Relaxed point defects in AlBO3 (R-3c)

Each is one defect in a periodic cell, named by the atoms that it adds and removes. Nearby atoms may have rearranged, and its site needn't be the most stable one. Unless it was free, the lattice is the bulk crystal's, which may come from another functional.

One O vacancy (Al24B24O71), relaxed in HSE06:
119
Lattice="8.915 -2.5735 4.5868 17.83 0 0 2.2287 6.4338 9.1735" pbc="T T T"
O 7.37 0.105 1.148
O 11.828 0.104 1.149
O 16.287 0.105 1.141
O 2.907 0.101 1.157
Al 6.677 -1.278 2.293
Al 11.143 -1.28 2.294
Al 15.633 -1.266 2.306
Al 20.019 -1.275 2.285
O 8.221 -1.182 3.44
O 12.69 -1.182 3.444
O 17.211 -1.158 3.449
O 21.559 -1.177 3.444
B 4.428 0.006 3.44
O 5.803 0.006 3.44
B 8.91 0.006 3.44
O 10.284 0.006 3.44
B 13.38 0.006 3.44
O 14.758 0.006 3.44
B 17.992 0.006 3.439
O 3.729 1.19 3.437
O 8.221 1.195 3.441
O 12.69 1.195 3.436
O 17.212 1.17 3.431
Al 8.909 -2.567 4.583
Al 13.375 -2.567 4.587
Al 17.83 -2.553 4.58
Al 22.283 -2.57 4.591
Al 6.677 1.291 4.588
Al 11.143 1.293 4.587
Al 15.633 1.278 4.574
Al 20.02 1.288 4.596
O 9.771 -1.288 5.738
B 11.142 -1.28 5.737
O 14.223 -1.28 5.736
B 15.598 -1.279 5.737
O 18.686 -1.272 5.729
B 20.057 -1.28 5.73
O 23.138 -1.28 5.731
B 24.513 -1.281 5.731
O 7.37 -0.092 5.732
O 11.828 -0.091 5.732
O 16.287 -0.092 5.74
O 20.737 -0.088 5.724
O 5.136 1.39 5.73
O 9.6 1.385 5.735
O 14.065 1.386 5.728
B 4.448 2.581 5.731
O 7.538 2.577 5.735
B 8.913 2.574 5.736
O 12.001 2.576 5.732
B 13.377 2.574 5.728
O 16.455 2.579 5.729
B 17.827 2.586 5.742
O 20.904 2.581 5.733
O 5.139 3.77 5.733
O 9.6 3.765 5.735
O 14.06 3.767 5.73
O 18.514 3.774 5.735
O 18.514 1.397 5.761
Al 8.915 -0.008 6.887
Al 13.368 0.01 6.876
Al 17.824 0.006 6.885
Al 22.29 0.007 6.88
Al 6.685 3.865 6.88
Al 11.144 3.863 6.88
Al 15.596 3.866 6.878
Al 20.057 3.87 6.88
O 10.456 0.095 8.028
O 14.906 0.1 8.028
O 19.371 0.102 8.028
O 23.842 0.095 8.022
O 8.064 1.292 8.028
B 11.144 1.288 8.029
O 12.517 1.292 8.027
B 15.594 1.291 8.028
O 16.968 1.291 8.032
B 20.057 1.293 8.029
O 21.432 1.291 8.025
B 24.52 1.289 8.026
O 10.457 2.478 8.028
O 14.91 2.482 8.027
O 19.371 2.484 8.035
O 23.83 2.478 8.025
O 8.228 3.968 8.028
O 12.685 3.969 8.026
O 17.138 3.963 8.026
O 21.601 3.963 8.022
B 4.457 5.154 8.025
O 5.832 5.154 8.029
B 8.919 5.157 8.027
O 10.292 5.154 8.026
B 13.372 5.159 8.025
O 14.745 5.156 8.027
B 17.823 5.155 8.026
O 19.197 5.156 8.024
Al 8.913 2.583 9.173
Al 13.371 2.584 9.176
Al 17.825 2.578 9.178
Al 22.288 2.578 9.172
O 11.828 2.683 10.319
O 16.287 2.678 10.324
O 20.745 2.673 10.32
O 25.197 2.679 10.32
O 9.766 3.871 10.319
B 11.141 3.874 10.319
O 14.23 3.87 10.323
B 15.605 3.872 10.326
O 18.684 3.866 10.325
B 20.056 3.86 10.312
O 23.133 3.867 10.319
B 24.507 3.868 10.322
O 7.365 5.058 10.324
O 11.829 5.063 10.319
O 16.293 5.06 10.326
O 20.742 5.05 10.293
O 12.685 3.771 12.613
O 17.156 3.778 12.619
O 21.599 3.778 12.613
O 26.049 3.772 12.613
